Relaxed structures: P63/mmc Li3P(0001) on Fm-3m CeO2(111)

3 cells of Li3P(0001) on 4 of CeO2(111), with [01-10] along [10-1]; the film is strained by +4.9% and +4.9% in the plane and −0.1% along its normal. The learned potential PET-MAD placed the film on the substrate, for up to three pairs of terminations. DFT then relaxed up to 6 Å on each side of the interface, with the rest of the substrate held and the rest of the film rigid, and the same atoms of each slab alone.

The interface (24 Ce, 54 Li, 48 O and 18 P atoms), relaxed in r2SCAN+rVV10:
144
Lattice="7.6681 0 0 -3.8341 6.6408 0 0 0 53.76" pbc="T T F"
O 0.004 0.002 6.891
O 3.838 0.002 6.891
O -1.913 3.322 6.891
O 1.921 3.322 6.891
Ce 1.919 1.106 7.646
Ce 5.753 1.106 7.646
Ce 0.002 4.427 7.646
Ce 3.836 4.427 7.646
O 0.002 2.215 8.445
O 3.836 2.215 8.445
O -1.915 5.535 8.445
O 1.919 5.535 8.445
O 1.918 1.107 9.966
O 5.752 1.107 9.966
O 0.001 4.428 9.966
O 3.835 4.428 9.966
Ce -0.002 2.216 10.761
Ce 3.832 2.216 10.761
Ce -1.919 5.536 10.761
Ce 1.915 5.536 10.761
O 0 0 11.536
O 3.834 0 11.536
O -1.917 3.32 11.536
O 1.917 3.32 11.536
O 0 2.214 13.098
O 3.834 2.214 13.098
O -1.917 5.534 13.098
O 1.917 5.534 13.098
Ce 0 0 13.881
Ce 3.834 0 13.881
Ce -1.917 3.32 13.881
Ce 1.917 3.32 13.881
O 1.917 1.107 14.663
O 5.751 1.107 14.663
O 0 4.427 14.663
O 3.834 4.427 14.663
O 0 0 16.229
O 3.834 0 16.229
O -1.917 3.32 16.229
O 1.917 3.32 16.229
Ce 1.917 1.107 17.011
Ce 5.751 1.107 17.011
Ce 0 4.427 17.011
Ce 3.834 4.427 17.011
O 0 2.214 17.794
O 3.834 2.214 17.794
O -1.917 5.534 17.794
O 1.917 5.534 17.794
O 1.916 1.11 19.367
O 5.749 1.105 19.367
O 0 4.427 19.365
O 3.837 4.426 19.367
Ce 0.006 2.219 20.129
Ce 3.834 2.214 20.143
Ce -1.915 5.527 20.129
Ce 1.91 5.536 20.129
O 0 0 20.937
O 3.82 0.002 20.95
O 1.926 3.333 20.951
O 5.757 3.307 20.95
O 0.049 2.213 22.469
O 3.835 2.213 22.504
O -1.942 5.492 22.469
O 1.894 5.577 22.469
Ce 0 0 23.189
Ce 1.893 3.287 23.255
Ce -1.933 3.358 23.254
Ce 0.041 6.636 23.253
O 1.98 0.95 24.069
O 5.856 1.241 24.07
O 0.001 4.427 24.094
O 3.668 4.45 24.069
Li 2.08 0.356 25.849
Li 6.33 1.625 25.849
Li 3.106 4.667 25.851
Li 0.003 4.425 26.033
P 1.192 2.301 27.03
P -2.43 4.466 27.03
P 1.259 6.518 27.029
Li 3.837 2.211 27.151
Li -3.828 6.637 27.565
Li -1.01 2.731 28.26
Li 1.991 4.396 28.262
Li -0.955 6.16 28.261
Li 5.233 0.216 29.477
Li 1.415 2.009 29.478
Li 4.878 4.418 29.478
Li 0.009 4.427 30.72
P 2.559 0.003 30.766
P -1.27 2.207 30.766
Li 3.843 2.214 30.837
P 2.57 4.429 30.767
Li 0.008 0 30.881
Li 5.121 0 32.028
Li 1.287 2.214 32.028
Li -2.547 4.427 32.028
Li -1.27 2.213 33.252
Li 2.564 4.426 33.252
Li -1.27 6.64 33.252
Li 0.009 0 34.521
P 5.123 0.001 34.521
P 1.289 2.215 34.521
Li 3.843 2.214 34.521
P -2.545 4.428 34.521
Li 0.009 4.427 34.521
Li 2.566 0 35.791
Li -1.268 2.213 35.791
Li 2.566 4.427 35.791
Li 5.123 0 37.015
Li 1.288 2.213 37.015
Li -2.546 4.427 37.015
Li 0.011 -0.001 38.283
P -1.269 2.212 38.283
Li 3.845 2.213 38.283
Li 0.011 4.427 38.283
P 2.565 4.426 38.283
P -1.269 6.639 38.283
Li 5.121 0 39.553
Li 1.287 2.214 39.553
Li -2.547 4.427 39.553
Li -1.27 2.213 40.777
Li 2.564 4.426 40.777
Li -1.27 6.64 40.777
Li 0.009 0 42.047
P 5.123 0.001 42.046
P 1.289 2.215 42.046
Li 3.843 2.214 42.047
P -2.545 4.428 42.046
Li 0.009 4.427 42.047
Li -1.275 2.213 43.316
Li 2.559 4.426 43.316
Li -1.275 6.64 43.316
Li 1.282 2.211 44.5
Li -2.552 4.424 44.5
Li 1.282 6.638 44.5
Li 3.842 2.211 45.733
Li 0.008 4.425 45.733
Li -3.826 6.638 45.733
P -1.272 2.212 45.84
P 2.562 4.425 45.84
P -1.272 6.639 45.84
Li 5.119 0 46.955
Li 1.285 2.213 46.955
Li -2.549 4.427 46.955

The strained slab of P63/mmc Li3P(0001) alone (54 Li and 18 P atoms), relaxed in r2SCAN+rVV10:
72
Lattice="7.6681 0 0 -3.8341 6.6408 0 0 0 34.56" pbc="T T F"
Li 2.57 0.001 6.738
Li -1.264 2.215 6.738
Li 2.57 4.428 6.738
P 5.128 0 7.85
P 1.294 2.213 7.85
P -2.54 4.427 7.85
Li 0.015 0.002 7.959
Li 3.849 2.215 7.959
Li 0.015 4.429 7.959
Li 2.571 0.003 9.194
Li -1.264 2.216 9.194
Li 2.571 4.43 9.194
Li 5.127 0.003 10.37
Li 1.293 2.216 10.37
Li -2.541 4.43 10.37
Li 0.015 0.002 11.645
Li 3.849 2.216 11.645
Li 0.015 4.429 11.645
P 2.57 0.003 11.651
P -1.264 2.216 11.651
P 2.57 4.43 11.651
Li 5.127 0.003 12.895
Li 1.293 2.216 12.895
Li -2.541 4.43 12.895
Li 2.57 0.002 14.118
Li -1.264 2.215 14.118
Li 2.57 4.429 14.118
Li 0.015 0.003 15.388
P 5.129 0.004 15.388
P 1.295 2.217 15.388
Li 3.849 2.216 15.388
P -2.539 4.431 15.388
Li 0.015 4.43 15.388
Li 2.572 0.002 16.657
Li -1.262 2.216 16.657
Li 2.572 4.429 16.657
Li 5.128 0.002 17.882
Li 1.294 2.216 17.882
Li -2.54 4.429 17.882
Li 0.017 0.002 19.15
P 2.571 0.001 19.15
P -1.263 2.215 19.15
Li 3.851 2.216 19.15
Li 0.017 4.429 19.15
P 2.571 4.428 19.15
Li 5.127 0.003 20.42
Li 1.293 2.216 20.42
Li -2.541 4.43 20.42
Li 2.57 0.002 21.644
Li -1.264 2.215 21.644
Li 2.57 4.429 21.644
Li 0.015 0.003 22.914
P 5.129 0.004 22.913
P 1.295 2.217 22.913
Li 3.849 2.216 22.914
P -2.539 4.431 22.913
Li 0.015 4.43 22.914
Li 2.565 0.002 24.183
Li -1.269 2.215 24.183
Li 2.565 4.429 24.183
Li 5.122 0 25.367
Li 1.288 2.213 25.367
Li -2.546 4.427 25.367
Li 0.014 0 26.6
Li 3.848 2.214 26.6
Li 0.014 4.428 26.6
P 2.568 0.001 26.707
P -1.266 2.214 26.707
P 2.568 4.428 26.707
Li 5.125 0.003 27.822
Li 1.291 2.216 27.822
Li -2.543 4.43 27.822
